Relaxed structures: Bi on Ga2AsSb(110)

The contact is strained to fit the semiconductor's face, in one or more orientations, and the learned potential PET-MAD chose the terminations. DFT then relaxed each cell, with the semiconductor's middle held.

A periodic cell with two interfaces (As24Bi33Ga52Sb28), relaxed in r2SCAN:
137
Lattice="-8.3514 0 0 -4.1757 -11.8105 0 1.7637 0.5055 41.3152" pbc="T T T"
Sb -10.439 -10.334 1.044
Sb -6.264 -10.334 1.044
Ga -8.351 -6.008 1.044
Ga -4.176 -6.008 1.044
Sb -6.264 -4.429 1.044
Sb -2.088 -4.429 1.044
Ga -4.176 -0.103 1.044
Ga 0 -0.103 1.044
Ga -10.439 -8.755 3.132
Ga -6.264 -8.755 3.132
As -8.351 -7.381 3.132
As -4.176 -7.381 3.132
Ga -6.264 -2.85 3.132
Ga -2.088 -2.85 3.132
As -8.351 -1.476 3.132
As -4.176 -1.476 3.132
Sb -10.439 -10.334 5.22
Sb -6.264 -10.334 5.22
Ga -8.351 -6.008 5.22
Ga -4.176 -6.008 5.22
Sb -6.264 -4.429 5.22
Sb -2.088 -4.429 5.22
Ga -4.176 -0.103 5.22
Ga 0 -0.103 5.22
Ga -10.439 -8.751 7.299
Ga -6.267 -8.767 7.334
As -8.352 -7.389 7.289
As -4.175 -7.387 7.299
Ga -2.088 -2.874 7.34
Ga -6.26 -2.842 7.306
As -8.361 -1.48 7.293
As -4.169 -1.475 7.301
Ga -0.017 -0.073 9.346
Sb -10.459 -10.317 9.385
Ga -8.337 -6.03 9.374
Ga -4.154 -6.021 9.385
Sb -6.247 -4.46 9.367
Ga -4.2 -0.094 9.38
Sb -6.286 -10.309 9.471
Sb -2.065 -4.436 9.464
As -4.211 -1.505 11.422
As -8.333 -1.449 11.399
Ga -10.423 -8.752 11.483
As -8.364 -7.363 11.481
As -4.163 -7.329 11.512
Ga -6.329 -2.896 11.454
Ga -6.213 -8.754 11.629
Ga -2.094 -2.816 11.551
Ga -4.246 -5.777 13.486
Ga -4.032 -0.141 13.497
Sb -10.233 -10.284 13.607
Ga -8.768 -6.06 13.612
Sb -6.587 -4.486 13.578
Ga 0.375 -0.334 13.612
Sb -5.978 -10.547 13.655
Sb -2.299 -4.054 13.86
Bi -9.488 -8.089 15.491
Bi -7.049 -2.319 15.489
Bi -3.987 -1.927 15.634
Bi -4.008 -6.971 15.951
Bi -6.315 -8.944 16.085
Bi -4.777 -4.827 18.406
Bi -0.695 -2.461 18.446
Bi -4.772 -0.141 18.43
Bi -8.895 -7.044 18.606
Bi -4.821 -9.651 18.718
Bi -10.149 -9.484 19.996
Bi -2.099 -4.74 20.04
Bi -6.293 -2.407 19.957
Bi -2.15 -0.236 20.048
Bi -6.114 -7.119 20.054
Bi -7.709 -9.596 22.33
Bi -7.525 -0.143 22.318
Bi -3.454 -7.201 22.37
Bi -7.533 -4.834 22.378
Bi -3.475 -2.488 22.409
Bi -4.847 -9.577 23.794
Bi -9.006 -7.192 23.848
Bi -0.643 -2.453 23.804
Bi -4.827 -4.865 23.976
Bi -4.858 -0.107 23.96
Bi -8.695 -8.676 27.088
Bi -4.472 -8.647 27.123
Bi -0.333 -2.804 27.149
Bi -4.502 -2.741 27.114
Bi -6.598 -6.525 27.261
Bi -2.389 -6.483 27.288
Bi -6.622 -0.623 27.303
Bi -2.387 -0.612 27.279
Sb -8.673 -9.834 29.812
Sb -4.496 -9.833 29.838
Sb -4.498 -3.924 29.812
Ga -10.761 -11.441 29.883
Ga -6.583 -11.439 29.867
Ga -6.581 -5.548 29.86
Ga -2.407 -5.534 29.885
Sb -0.316 -3.944 29.873
Ga -8.672 -8.222 31.887
Ga -4.499 -8.221 31.909
Ga -4.497 -2.311 31.891
Ga -0.318 -2.312 31.918
As -6.582 -6.865 31.957
As -2.413 -6.868 31.963
As -6.583 -0.955 31.968
As -2.408 -0.958 31.956
Ga -10.758 -11.389 34.032
Ga -6.589 -11.393 34.026
Sb -8.673 -9.813 33.982
Sb -4.499 -9.823 33.991
Ga -6.585 -5.488 34.025
Ga -2.412 -5.488 34.028
Sb -4.498 -3.911 33.98
Sb -0.323 -3.916 33.996
Ga -8.676 -8.25 36.096
Ga -4.5 -8.25 36.096
As -6.588 -6.876 36.096
As -2.412 -6.876 36.096
Ga -4.5 -2.345 36.096
Ga -0.324 -2.345 36.096
As -6.588 -0.971 36.096
As -2.412 -0.971 36.096
Sb -8.676 -9.829 38.183
Sb -4.5 -9.829 38.183
Ga -6.588 -5.502 38.183
Ga -2.412 -5.502 38.183
Sb -4.5 -3.924 38.183
Sb -0.324 -3.924 38.183
Ga -6.588 0.403 38.183
Ga -2.412 0.403 38.183
Ga -8.676 -8.25 40.271
Ga -4.5 -8.25 40.271
As -6.588 -6.876 40.271
As -2.412 -6.876 40.271
Ga -4.5 -2.345 40.271
Ga -0.324 -2.345 40.271
As -6.588 -0.971 40.271
As -2.412 -0.971 40.271

A periodic cell with two interfaces (As24Bi37Ga52Sb28), relaxed in r2SCAN:
141
Lattice="8.3514 0 0 0 11.8105 0 -2.7992 -4.1556 42.3674" pbc="T T T"
Ga 0 -0.103 1.044
Ga 4.176 -0.103 1.044
Sb 2.088 1.476 1.044
Sb 6.264 1.476 1.044
Ga 0 5.803 1.044
Ga 4.176 5.803 1.044
Sb 2.088 7.381 1.044
Sb 6.264 7.381 1.044
Ga 2.088 3.055 3.132
Ga 6.264 3.055 3.132
As 0 4.429 3.132
As 4.176 4.429 3.132
Ga 2.088 8.96 3.132
Ga 6.264 8.96 3.132
As 0 10.334 3.132
As 4.176 10.334 3.132
Ga 0 -0.103 5.22
Ga 4.176 -0.103 5.22
Sb 2.088 1.476 5.22
Sb 6.264 1.476 5.22
Ga 0 5.803 5.22
Ga 4.176 5.803 5.22
Sb 2.088 7.381 5.22
Sb 6.264 7.381 5.22
Ga 6.267 3.048 7.315
Ga 2.081 3.051 7.331
As -0.005 4.434 7.305
As 4.175 4.426 7.296
Ga 2.084 8.952 7.315
Ga 6.264 8.955 7.319
As 0.005 10.326 7.298
As 4.169 10.324 7.287
Ga 4.156 -0.095 9.348
Ga 0.03 -0.126 9.388
Sb 6.28 1.43 9.381
Sb 2.083 1.49 9.448
Ga -0.01 5.815 9.389
Ga 4.171 5.825 9.36
Sb 2.075 7.396 9.425
Sb 6.258 7.408 9.437
Ga 6.258 3.034 11.437
As -0.02 4.424 11.447
As 4.193 4.403 11.386
As 4.139 10.373 11.439
Ga 6.246 9.051 11.504
As 0.014 10.361 11.513
Ga 2.075 3.075 11.563
Ga 2.111 8.929 11.566
Ga 4.083 -0.02 13.46
Ga 0.037 5.762 13.543
Sb 6.315 7.395 13.533
Ga 0.01 -0.042 13.583
Sb 6.179 1.564 13.601
Ga 4.424 5.554 13.565
Sb 2.255 7.169 13.571
Sb 2.032 1.622 13.773
Bi 5.227 3.595 15.542
Bi 4.143 -1.116 15.99
Bi 0.03 -1.196 16.091
Bi -0.418 4.924 16.152
Bi 2.144 8.447 16.194
Bi 6.229 8.533 16.232
Bi 1.655 2.757 16.744
Bi 5.878 0.39 18.992
Bi 5.337 6.249 19.148
Bi 2.932 4.345 19.328
Bi 0.229 8.278 19.281
Bi 2.769 -1.849 19.384
Bi -0.02 2.134 19.386
Bi 6.846 -1.687 21.12
Bi 4.253 2.066 21.066
Bi 6.928 4.575 21.201
Bi 1.197 6.141 21.244
Bi 1.749 0.317 21.285
Bi 4.411 8.269 21.298
Bi -0.042 2.163 23.643
Bi 3.127 4.392 23.743
Bi 0.271 8.423 23.735
Bi 5.875 0.317 23.805
Bi 5.711 5.99 23.806
Bi 2.692 -1.555 24.012
Bi 1.386 6.178 25.599
Bi -0.987 4.254 25.69
Bi -1.337 -1.766 25.81
Bi 1.546 0.676 25.797
Bi 4.173 2.259 25.778
Bi 4.473 8.423 26.197
Bi 3.346 4.403 28.213
Bi 3.582 -1.266 28.282
Bi 5.921 0.682 28.396
Bi 5.708 6.325 28.355
Bi 0.366 -0.495 28.928
Bi 0.489 5.558 28.971
Sb 3.412 -2.758 30.8
Sb -0.668 -2.559 30.835
Sb 3.361 3.068 30.825
Sb -0.614 3.401 30.805
Ga 5.575 7.592 30.821
Ga 1.195 1.473 30.886
Ga 5.607 1.739 30.894
Ga 1.253 7.459 30.931
Ga 3.459 -1.069 32.876
Ga 3.447 4.812 32.87
As 5.575 6.193 32.921
Ga -0.701 -1.104 33.001
As 1.361 0.281 33.049
As 5.587 0.309 32.955
Ga -0.677 4.827 32.992
As 1.388 6.21 33.06
Sb 3.487 -2.64 35.01
Sb 3.478 3.257 35.014
Ga 5.534 7.533 35.044
Sb -0.727 -2.698 35.069
Ga 5.539 1.645 35.063
Ga 1.391 1.679 35.094
Sb -0.721 3.222 35.058
Ga 1.401 7.593 35.106
Ga -0.711 -1.101 37.148
Ga 3.464 -1.101 37.148
As 1.377 0.274 37.148
As 5.552 0.274 37.148
Ga -0.711 4.805 37.148
Ga 3.464 4.805 37.148
As 1.377 6.179 37.148
As 5.552 6.179 37.148
Sb -0.711 -2.679 39.236
Sb 3.464 -2.679 39.236
Ga 1.377 1.647 39.236
Ga 5.552 1.647 39.236
Sb -0.711 3.226 39.236
Sb 3.464 3.226 39.236
Ga 1.377 7.552 39.236
Ga 5.552 7.552 39.236
Ga -0.711 -1.101 41.324
Ga 3.464 -1.101 41.324
As 1.377 0.274 41.324
As 5.552 0.274 41.324
Ga -0.711 4.805 41.324
Ga 3.464 4.805 41.324
As 1.377 6.179 41.324
As 5.552 6.179 41.324

A periodic cell with two interfaces (As24Bi38Ga52Sb28), relaxed in r2SCAN:
142
Lattice="-8.3514 0 0 -4.1757 -11.8105 0 3.7746 -0.5581 43.0701" pbc="T T T"
Sb -10.439 -10.334 1.044
Sb -6.264 -10.334 1.044
Ga -8.351 -6.008 1.044
Ga -4.176 -6.008 1.044
Sb -6.264 -4.429 1.044
Sb -2.088 -4.429 1.044
Ga -4.176 -0.103 1.044
Ga 0 -0.103 1.044
Ga -10.439 -8.755 3.132
Ga -6.264 -8.755 3.132
As -8.351 -7.381 3.132
As -4.176 -7.381 3.132
Ga -6.264 -2.85 3.132
Ga -2.088 -2.85 3.132
As -8.351 -1.476 3.132
As -4.176 -1.476 3.132
Sb -10.439 -10.334 5.22
Sb -6.264 -10.334 5.22
Ga -8.351 -6.008 5.22
Ga -4.176 -6.008 5.22
Sb -6.264 -4.429 5.22
Sb -2.088 -4.429 5.22
Ga -4.176 -0.103 5.22
Ga 0 -0.103 5.22
Ga -10.454 -8.776 7.329
Ga -6.255 -8.768 7.324
As -8.358 -7.405 7.276
As -4.177 -7.379 7.311
Ga -6.27 -2.862 7.322
Ga -2.088 -2.868 7.333
As -4.178 -1.494 7.279
As -0.004 -1.485 7.311
Ga -8.356 -11.919 9.328
Ga -8.364 -5.994 9.303
Sb -10.45 -10.343 9.443
Sb -6.262 -10.343 9.43
Ga -4.182 -5.997 9.391
Sb -6.274 -4.418 9.436
Ga -0.006 -0.126 9.405
Sb -2.095 -4.407 9.466
As -8.363 -7.408 11.353
As -4.192 -1.515 11.404
Ga -6.271 -8.77 11.545
As -4.186 -7.396 11.468
As -0.007 -1.474 11.53
Ga -2.106 -8.779 11.571
Ga -6.287 -2.885 11.589
Ga -2.086 -2.882 11.646
Ga -8.401 -11.502 12.996
Ga -8.337 -5.594 12.963
Ga -4.164 -11.637 13.398
Ga -4.165 -5.901 13.433
Sb -6.313 -10.169 13.802
Sb -6.237 -4.302 13.844
Sb -10.431 -10.104 13.871
Sb -2.09 -4.34 13.898
Bi -4.046 -7.171 16.225
Bi -4.002 -2.522 16.32
Bi 0.13 -0.29 16.386
Bi -8.212 -9.58 16.454
Bi -8.199 -4.801 16.533
Bi -5.346 -9.601 17.798
Bi -9.638 -12.018 17.869
Bi -1.39 -7.174 17.857
Bi -5.327 -4.851 17.899
Bi -1.368 -2.483 17.984
Bi -6.83 -11.952 20.229
Bi -2.713 -9.594 20.215
Bi -6.843 -7.255 20.2
Bi -2.713 -4.932 20.25
Bi -6.834 -2.474 20.244
Bi -8.256 -9.575 21.724
Bi 0.13 -4.885 21.715
Bi -4.085 -11.94 21.766
Bi -4.13 -7.266 21.767
Bi -4.072 -2.49 21.75
Bi -9.62 -11.982 24.116
Bi -5.592 -9.622 24.126
Bi -1.259 -7.215 24.054
Bi -5.55 -4.902 24.067
Bi -1.358 -2.49 24.105
Bi -2.73 -9.574 25.505
Bi -2.747 -4.882 25.564
Bi 1.445 -2.53 25.589
Bi -6.906 -11.979 25.741
Bi -6.91 -7.229 25.686
Bi -6.674 -3.818 28.841
Bi -2.495 -9.762 28.882
Bi -6.666 -9.697 28.864
Bi -2.466 -3.801 28.901
Bi -4.549 -7.57 29.024
Bi -0.435 -7.576 29.046
Bi -4.581 -1.667 29.027
Bi -0.382 -1.64 29.046
Sb -6.661 -10.887 31.562
Sb -2.481 -10.902 31.618
Ga -4.574 -6.595 31.618
Ga -0.398 -6.597 31.633
Sb -6.663 -4.99 31.568
Sb -2.485 -4.989 31.603
Ga -4.571 -0.696 31.621
Ga -0.394 -0.687 31.638
Ga -6.662 -9.279 33.643
Ga 1.69 -3.38 33.643
Ga -2.484 -9.278 33.669
As -4.573 -7.925 33.709
As -0.397 -7.924 33.721
Ga -2.487 -3.373 33.666
As -4.572 -2.021 33.714
As -0.4 -2.023 33.718
Sb -6.663 -10.879 35.735
Sb -6.662 -4.971 35.74
Sb -2.488 -4.979 35.747
Sb -2.488 -10.882 35.75
Ga -4.578 -6.55 35.778
Ga -0.396 -6.547 35.783
Ga -4.575 -0.643 35.779
Ga -0.401 -0.644 35.781
Ga -6.665 -9.314 37.85
Ga -2.489 -9.314 37.85
As -4.577 -7.939 37.85
As -0.401 -7.939 37.85
Ga -2.489 -3.408 37.85
Ga 1.687 -3.408 37.85
As -4.577 -2.034 37.85
As -0.401 -2.034 37.85
Sb -6.665 -10.893 39.938
Sb -2.489 -10.893 39.938
Ga -4.577 -6.566 39.938
Ga -0.401 -6.566 39.938
Sb -2.489 -4.987 39.938
Sb 1.687 -4.987 39.938
Ga -4.577 -0.661 39.938
Ga -0.401 -0.661 39.938
Ga -6.665 -9.314 42.026
Ga -2.489 -9.314 42.026
As -4.577 -7.939 42.026
As -0.401 -7.939 42.026
Ga -2.489 -3.408 42.026
Ga 1.687 -3.408 42.026
As -4.577 -2.034 42.026
As -0.401 -2.034 42.026

A periodic cell with two interfaces (As24Bi35Ga51Sb28), relaxed in r2SCAN:
138
Lattice="8.3514 0 0 0 11.8105 0 0.3293 -0.9898 42.0868" pbc="T T T"
Sb 2.088 1.476 1.044
Sb 6.264 1.476 1.044
Ga 4.176 5.803 1.044
Ga 8.351 5.803 1.044
Sb 2.088 7.381 1.044
Sb 6.264 7.381 1.044
Ga 4.176 11.708 1.044
Ga 8.351 11.708 1.044
Ga 2.088 3.055 3.132
Ga 6.264 3.055 3.132
As 4.176 4.429 3.132
As 8.351 4.429 3.132
Ga 2.088 8.96 3.132
Ga 6.264 8.96 3.132
As 4.176 10.334 3.132
As 8.351 10.334 3.132
Ga 4.176 -0.103 5.22
Ga 8.351 -0.103 5.22
Sb 2.088 1.476 5.22
Sb 6.264 1.476 5.22
Ga 4.176 5.803 5.22
Ga 8.351 5.803 5.22
Sb 2.088 7.381 5.22
Sb 6.264 7.381 5.22
Ga 2.082 3.05 7.315
Ga 6.266 3.057 7.324
As 4.17 4.415 7.29
As 8.356 4.426 7.307
Ga 6.258 8.949 7.318
Ga 2.088 8.953 7.312
As 4.173 10.339 7.299
As 8.347 10.329 7.29
Ga 4.181 -0.05 9.342
Ga 8.331 -0.044 9.314
Sb 2.075 1.513 9.44
Ga 4.167 5.758 9.382
Ga 8.366 5.764 9.417
Sb 6.264 7.32 9.382
Sb 2.095 7.364 9.402
Sb 6.257 1.53 9.456
As 8.317 10.3 11.308
Ga 6.222 8.915 11.436
Ga 2.119 9.03 11.431
As 4.221 10.373 11.382
As 4.183 4.405 11.48
Ga 2.071 3.076 11.577
As 8.31 4.46 11.562
Ga 6.268 2.997 11.657
Ga 4.091 5.796 13.528
Sb 2.032 7.431 13.496
Ga 4.484 -0.256 13.561
Sb 2.278 1.313 13.601
Ga 8.279 5.87 13.668
Sb 6.102 7.525 13.661
Bi 8.277 11.436 13.826
Sb 6.248 1.727 13.976
Bi 5.172 9.641 15.562
Bi 4.413 4.487 15.96
Bi 2.235 8.906 15.974
Bi 8.204 4.606 16.106
Bi 2.084 2.526 16.251
Bi 2.31 6.205 17.402
Bi 6.67 5.51 19.53
Bi 7.18 11.309 19.515
Bi 3.976 1.643 19.556
Bi 1.489 3.389 19.742
Bi 1.279 9.527 19.673
Bi 4.224 7.261 19.84
Bi 5.638 3.347 21.499
Bi 8.361 7.273 21.505
Bi 2.956 -0.465 21.564
Bi 8.145 1.596 21.56
Bi 5.55 9.719 21.563
Bi 2.534 5.537 21.74
Bi 6.886 5.826 24.235
Bi 6.863 11.017 24.22
Bi 3.91 1.583 24.282
Bi 1.439 3.398 24.349
Bi 4.136 7.15 24.295
Bi 1.154 9.477 24.294
Bi 5.734 3.429 26.017
Bi 2.786 -0.536 26.232
Bi 8.107 1.569 26.151
Bi 5.18 9.395 26.178
Bi 2.532 5.506 26.346
Bi 8.479 7.409 26.336
Bi 4.34 2.826 28.787
Bi 2.424 8.796 28.887
Bi 0.701 2.751 28.967
Bi 6.657 10.631 29.047
Sb 6.625 1.534 30.054
Sb 6.623 6.582 30.146
Sb 2.371 0.659 30.447
Ga 4.27 10.255 30.422
Ga 0.656 10.294 30.507
Ga 4.658 4.908 30.639
Sb 2.464 6.404 30.59
Ga 0.252 4.979 30.782
Ga 6.611 7.886 32.483
Ga 2.423 2.12 32.661
Ga 6.588 2.206 32.677
As 4.492 3.543 32.744
Ga 2.442 7.912 32.75
As 0.362 9.272 32.747
As 4.502 9.306 32.721
As 0.348 3.532 32.797
Sb 2.428 0.501 34.743
Sb 6.604 0.5 34.697
Sb 6.588 6.449 34.722
Ga 4.535 4.843 34.838
Sb 2.431 6.366 34.834
Ga 0.343 10.718 34.768
Ga 4.516 10.722 34.771
Ga 0.307 4.871 34.86
Ga 2.417 2.065 36.867
Ga 6.593 2.065 36.867
As 0.329 3.439 36.867
As 4.505 3.439 36.867
Ga 2.417 7.971 36.867
Ga 6.593 7.971 36.867
As 0.329 9.345 36.867
As 4.505 9.345 36.867
Sb 2.417 0.486 38.955
Sb 6.593 0.486 38.955
Ga 0.329 4.813 38.955
Ga 4.505 4.813 38.955
Sb 2.417 6.392 38.955
Sb 6.593 6.392 38.955
Ga 0.329 10.718 38.955
Ga 4.505 10.718 38.955
Ga 2.417 2.065 41.043
Ga 6.593 2.065 41.043
As 0.329 3.439 41.043
As 4.505 3.439 41.043
Ga 2.417 7.971 41.043
Ga 6.593 7.971 41.043
As 0.329 9.345 41.043
As 4.505 9.345 41.043
